Relaxed structures: Fm-3m SrO(100) on Cmc21 ZrGeTe4(010)

10 cells of SrO(100) on 3 of ZrGeTe4(010), with [021] along [001]; the film is strained by +4.1% and −3.7% in the plane and +0.0% along its normal. The learned potential PET-MAD placed the film on the substrate, for up to three pairs of terminations. DFT then relaxed up to 6 Å on each side of the interface, with the rest of the substrate held and the rest of the film rigid, and the same atoms of each slab alone.

The interface (18 Ge, 70 O, 70 Sr, 72 Te and 18 Zr atoms), relaxed in r2SCAN+rVV10:
248
Lattice="0 11.0912 0 -11.9854 0 0 0 0 56" pbc="T T F"
Te -11.979 10.726 7.126
Te -7.984 10.726 7.126
Te -3.989 10.726 7.126
Te -11.983 2.08 8.364
Te -7.988 2.08 8.364
Te -3.993 2.08 8.364
Te -9.992 8.044 8.721
Te -5.997 8.044 8.721
Te -2.002 8.044 8.721
Zr -9.986 0.023 9.247
Zr -5.991 0.023 9.247
Zr -1.996 0.023 9.247
Te -9.989 4.697 10.366
Te -5.994 4.697 10.366
Te -1.999 4.697 10.366
Ge -7.992 7.691 10.482
Ge -3.997 7.691 10.482
Ge -0.002 7.691 10.482
Ge -9.988 2.131 11.166
Ge -5.993 2.131 11.166
Ge -1.998 2.131 11.166
Te -11.983 10.258 11.285
Te -7.987 10.258 11.285
Te -3.992 10.258 11.285
Zr -7.99 5.552 12.392
Zr -3.995 5.552 12.392
Zr 0 5.552 12.392
Te -7.99 2.52 12.91
Te -3.995 2.52 12.91
Te 0 2.52 12.91
Te -9.988 7.613 13.242
Te -5.993 7.613 13.242
Te -1.998 7.613 13.242
Te -9.988 5.219 14.575
Te -5.993 5.219 14.575
Te -1.998 5.219 14.575
Te -9.988 10.764 15.168
Te -5.993 10.764 15.168
Te -1.998 10.764 15.168
Te -9.988 2.068 16.501
Te -5.993 2.068 16.501
Te -1.998 2.068 16.501
Te -7.99 8.065 16.834
Te -3.995 8.065 16.834
Te 0 8.065 16.834
Zr -7.99 0.006 17.352
Zr -3.995 0.006 17.352
Zr 0 0.006 17.352
Te -7.99 4.695 18.485
Te -3.995 4.695 18.485
Te 0 4.695 18.485
Ge -9.988 7.665 18.584
Ge -5.993 7.665 18.584
Ge -1.998 7.665 18.584
Ge -7.99 2.119 19.287
Ge -3.995 2.119 19.287
Ge 0 2.119 19.287
Te -9.988 10.241 19.386
Te -5.993 10.241 19.386
Te -1.998 10.241 19.386
Zr -9.988 5.552 20.519
Zr -5.993 5.552 20.519
Zr -1.998 5.552 20.519
Te -9.988 2.52 21.037
Te -5.993 2.52 21.037
Te -1.998 2.52 21.037
Te -7.99 7.613 21.37
Te -3.995 7.613 21.37
Te 0 7.613 21.37
Te -7.99 5.219 22.703
Te -3.995 5.219 22.703
Te 0 5.219 22.703
Te -7.99 10.764 23.296
Te -3.995 10.764 23.296
Te 0 10.764 23.296
Te -7.99 2.068 24.629
Te -3.995 2.068 24.629
Te 0 2.068 24.629
Te -9.988 8.065 24.961
Te -5.993 8.065 24.961
Te -1.998 8.065 24.961
Zr -9.991 0 25.475
Zr -1.999 0 25.471
Zr -5.996 11.087 25.484
Te -9.982 4.672 26.612
Te -6.032 4.654 26.647
Te -2.055 4.674 26.584
Ge -7.982 7.649 26.728
Ge -4.008 7.656 26.716
Ge -0.004 7.682 26.687
Ge -9.984 2.107 27.434
Ge -6.016 2.085 27.449
Ge -2.042 2.109 27.425
Te -8.006 10.233 27.497
Te -3.986 10.233 27.497
Te -0.007 10.239 27.507
Zr -4.031 5.545 28.636
Zr -0.033 5.553 28.568
Zr -7.992 5.551 28.678
Te -7.997 2.501 29.228
Te -4.027 2.49 29.22
Te -0.024 2.478 29.178
Te -5.986 7.625 29.27
Te -10.005 7.611 29.504
Te -2.03 7.595 29.584
Te -2.021 5.046 30.654
Te -10.095 5.128 30.708
Te -6.114 5.42 31.11
O -6.24 4.654 33.301
Sr -2.648 0.324 33.398
Sr -11.062 1.423 33.386
Sr -7.488 2.462 33.37
Sr -3.788 3.619 33.422
Sr -1.402 8.105 33.421
Sr -9.83 9.207 33.405
Sr -6.24 10.308 33.41
O -8.651 0.307 33.519
O -5.047 1.437 33.521
O -1.454 2.568 33.525
O -9.827 3.634 33.51
Sr -0.217 4.771 33.519
Sr -8.653 5.944 33.515
Sr -4.931 7.108 33.52
O -0.244 10.315 33.52
O -2.668 5.914 33.591
O -11.024 6.989 33.585
O -7.419 8.094 33.582
O -3.817 9.236 33.552
O -7.436 2.564 35.937
Sr -8.641 0.326 35.983
O -2.638 0.339 35.966
O -11.036 1.446 35.956
Sr -5.044 1.434 35.975
Sr -1.438 2.535 35.999
Sr -9.821 3.642 35.996
O -3.865 3.669 35.952
Sr -6.227 4.755 35.987
O -0.232 4.763 35.999
O -8.596 5.857 35.984
Sr -2.63 5.876 36.021
Sr -11.037 7.006 36.026
O -5.037 6.972 35.99
Sr -7.431 8.118 36.018
O -1.435 8.098 35.983
O -9.83 9.206 35.976
Sr -3.816 9.229 36.016
O -6.232 10.317 35.968
Sr -0.238 10.317 35.984
O -8.63 0.332 38.563
Sr -2.637 0.332 38.563
Sr -11.027 1.441 38.563
O -5.034 1.441 38.563
Sr -7.431 2.55 38.563
O -1.438 2.55 38.563
O -9.828 3.659 38.563
Sr -3.835 3.659 38.563
O -6.233 4.769 38.563
Sr -0.24 4.769 38.563
Sr -8.63 5.878 38.563
O -2.637 5.878 38.563
O -11.027 6.987 38.563
Sr -5.034 6.987 38.563
O -7.431 8.096 38.563
Sr -1.438 8.096 38.563
Sr -9.828 9.205 38.563
O -3.835 9.205 38.563
Sr -6.233 10.314 38.563
O -0.24 10.314 38.563
Sr -8.63 0.332 41.139
O -2.637 0.332 41.139
O -11.027 1.441 41.139
Sr -5.034 1.441 41.139
O -7.431 2.55 41.139
Sr -1.438 2.55 41.139
Sr -9.828 3.659 41.139
O -3.835 3.659 41.139
Sr -6.233 4.769 41.139
O -0.24 4.769 41.139
O -8.63 5.878 41.139
Sr -2.637 5.878 41.139
Sr -11.027 6.987 41.139
O -5.034 6.987 41.139
Sr -7.431 8.096 41.139
O -1.438 8.096 41.139
O -9.828 9.205 41.139
Sr -3.835 9.205 41.139
O -6.233 10.314 41.139
Sr -0.24 10.314 41.139
O -8.63 0.332 43.714
Sr -2.637 0.332 43.714
Sr -11.027 1.441 43.714
O -5.034 1.441 43.714
Sr -7.431 2.55 43.714
O -1.438 2.55 43.714
O -9.828 3.659 43.714
Sr -3.835 3.659 43.714
O -6.233 4.769 43.714
Sr -0.24 4.769 43.714
Sr -8.63 5.878 43.714
O -2.637 5.878 43.714
O -11.027 6.987 43.714
Sr -5.034 6.987 43.714
O -7.431 8.096 43.714
Sr -1.438 8.096 43.714
Sr -9.828 9.205 43.714
O -3.835 9.205 43.714
Sr -6.233 10.314 43.714
O -0.24 10.314 43.714
Sr -8.63 0.332 46.289
O -2.642 0.335 46.29
O -11.032 1.444 46.29
Sr -5.034 1.441 46.289
Sr -1.438 2.55 46.289
O -7.436 2.553 46.29
Sr -9.828 3.659 46.289
O -3.84 3.662 46.29
Sr -6.232 4.768 46.289
O -0.245 4.771 46.29
O -8.635 5.88 46.29
Sr -2.637 5.877 46.289
Sr -11.027 6.986 46.289
O -5.039 6.989 46.29
Sr -7.431 8.095 46.289
O -1.443 8.098 46.29
O -9.833 9.207 46.29
Sr -3.835 9.204 46.289
O -6.238 10.316 46.29
Sr -0.24 10.314 46.289
O -8.63 0.327 48.764
Sr -2.639 0.331 48.834
Sr -11.029 1.44 48.834
O -5.034 1.436 48.764
Sr -7.433 2.549 48.834
O -1.438 2.545 48.764
O -9.828 3.654 48.764
Sr -3.838 3.658 48.834
O -6.233 4.763 48.764
Sr -0.242 4.767 48.834
Sr -8.632 5.877 48.834
O -2.637 5.872 48.764
O -11.027 6.981 48.764
Sr -5.036 6.986 48.834
O -7.431 8.091 48.764
Sr -1.441 8.095 48.834
Sr -9.831 9.204 48.834
O -3.836 9.2 48.764
Sr -6.235 10.313 48.834
O -0.24 10.309 48.764

The strained slab of Fm-3m SrO(100) alone (70 O and 70 Sr atoms), relaxed in r2SCAN+rVV10:
140
Lattice="0 11.0912 0 -11.9854 0 0 0 0 28.8" pbc="T T F"
Sr -2.734 0.285 6.719
Sr -11.123 1.395 6.719
Sr -7.528 2.504 6.719
Sr -3.932 3.613 6.719
Sr -0.337 4.722 6.719
Sr -8.726 5.831 6.719
Sr -5.131 6.94 6.719
Sr -1.535 8.049 6.719
Sr -9.925 9.158 6.719
Sr -6.329 10.268 6.719
O -8.725 0.284 6.778
O -5.129 1.393 6.778
O -1.533 2.502 6.778
O -9.923 3.611 6.778
O -6.328 4.721 6.778
O -2.732 5.83 6.778
O -11.122 6.939 6.778
O -7.526 8.048 6.778
O -3.931 9.157 6.778
O -0.335 10.266 6.778
O -2.733 0.286 9.233
O -11.123 1.395 9.233
O -7.527 2.504 9.233
O -3.932 3.613 9.233
O -0.336 4.722 9.233
O -8.726 5.831 9.233
O -5.13 6.941 9.233
O -1.535 8.05 9.233
O -9.924 9.159 9.233
O -6.329 10.268 9.233
Sr -8.726 0.286 9.259
Sr -5.13 1.395 9.259
Sr -1.535 2.504 9.259
Sr -9.924 3.613 9.259
Sr -6.329 4.722 9.259
Sr -2.733 5.831 9.259
Sr -11.123 6.941 9.259
Sr -7.527 8.05 9.259
Sr -3.932 9.159 9.259
Sr -0.336 10.268 9.259
O -8.725 0.286 11.825
Sr -2.732 0.286 11.825
Sr -11.122 1.395 11.825
O -5.129 1.395 11.825
Sr -7.526 2.505 11.825
O -1.534 2.505 11.825
O -9.923 3.614 11.825
Sr -3.931 3.614 11.825
O -6.328 4.723 11.825
Sr -0.335 4.723 11.825
Sr -8.725 5.832 11.825
O -2.732 5.832 11.825
O -11.122 6.941 11.825
Sr -5.129 6.941 11.825
O -7.526 8.05 11.825
Sr -1.534 8.05 11.825
Sr -9.923 9.159 11.825
O -3.931 9.159 11.825
Sr -6.328 10.268 11.825
O -0.335 10.268 11.825
Sr -8.725 0.286 14.4
O -2.732 0.286 14.4
O -11.122 1.395 14.4
Sr -5.129 1.395 14.4
O -7.526 2.505 14.4
Sr -1.534 2.505 14.4
Sr -9.923 3.614 14.4
O -3.931 3.614 14.4
Sr -6.328 4.723 14.4
O -0.335 4.723 14.4
O -8.725 5.832 14.4
Sr -2.732 5.832 14.4
Sr -11.122 6.941 14.4
O -5.129 6.941 14.4
Sr -7.526 8.05 14.4
O -1.534 8.05 14.4
O -9.923 9.159 14.4
Sr -3.931 9.159 14.4
O -6.328 10.268 14.4
Sr -0.335 10.268 14.4
O -8.725 0.286 16.976
Sr -2.732 0.286 16.976
Sr -11.122 1.395 16.976
O -5.129 1.395 16.976
Sr -7.526 2.505 16.976
O -1.534 2.505 16.976
O -9.923 3.614 16.976
Sr -3.931 3.614 16.976
O -6.328 4.723 16.976
Sr -0.335 4.723 16.976
Sr -8.725 5.832 16.976
O -2.732 5.832 16.976
O -11.122 6.941 16.976
Sr -5.129 6.941 16.976
O -7.526 8.05 16.976
Sr -1.534 8.05 16.976
Sr -9.923 9.159 16.976
O -3.931 9.159 16.976
Sr -6.328 10.268 16.976
O -0.335 10.268 16.976
Sr -8.725 0.286 19.551
O -2.737 0.289 19.552
O -11.127 1.398 19.552
Sr -5.129 1.395 19.551
O -7.531 2.507 19.552
Sr -1.534 2.504 19.551
Sr -9.923 3.613 19.551
O -3.936 3.616 19.552
Sr -6.328 4.722 19.551
O -0.34 4.725 19.552
O -8.73 5.834 19.552
Sr -2.732 5.831 19.551
Sr -11.122 6.941 19.551
O -5.134 6.943 19.552
Sr -7.526 8.05 19.551
O -1.539 8.053 19.552
O -9.928 9.162 19.552
Sr -3.931 9.159 19.551
O -6.333 10.271 19.552
Sr -0.335 10.268 19.551
O -8.725 0.281 22.026
O -5.129 1.39 22.026
O -1.534 2.499 22.026
O -9.923 3.608 22.026
O -6.328 4.718 22.026
O -2.732 5.827 22.026
O -11.122 6.936 22.026
O -7.526 8.045 22.026
O -3.931 9.154 22.026
O -0.335 10.263 22.026
Sr -2.735 0.285 22.095
Sr -11.124 1.394 22.095
Sr -7.529 2.503 22.095
Sr -3.933 3.612 22.095
Sr -0.338 4.722 22.095
Sr -8.727 5.831 22.095
Sr -5.132 6.94 22.095
Sr -1.536 8.049 22.095
Sr -9.926 9.158 22.095
Sr -6.33 10.267 22.095
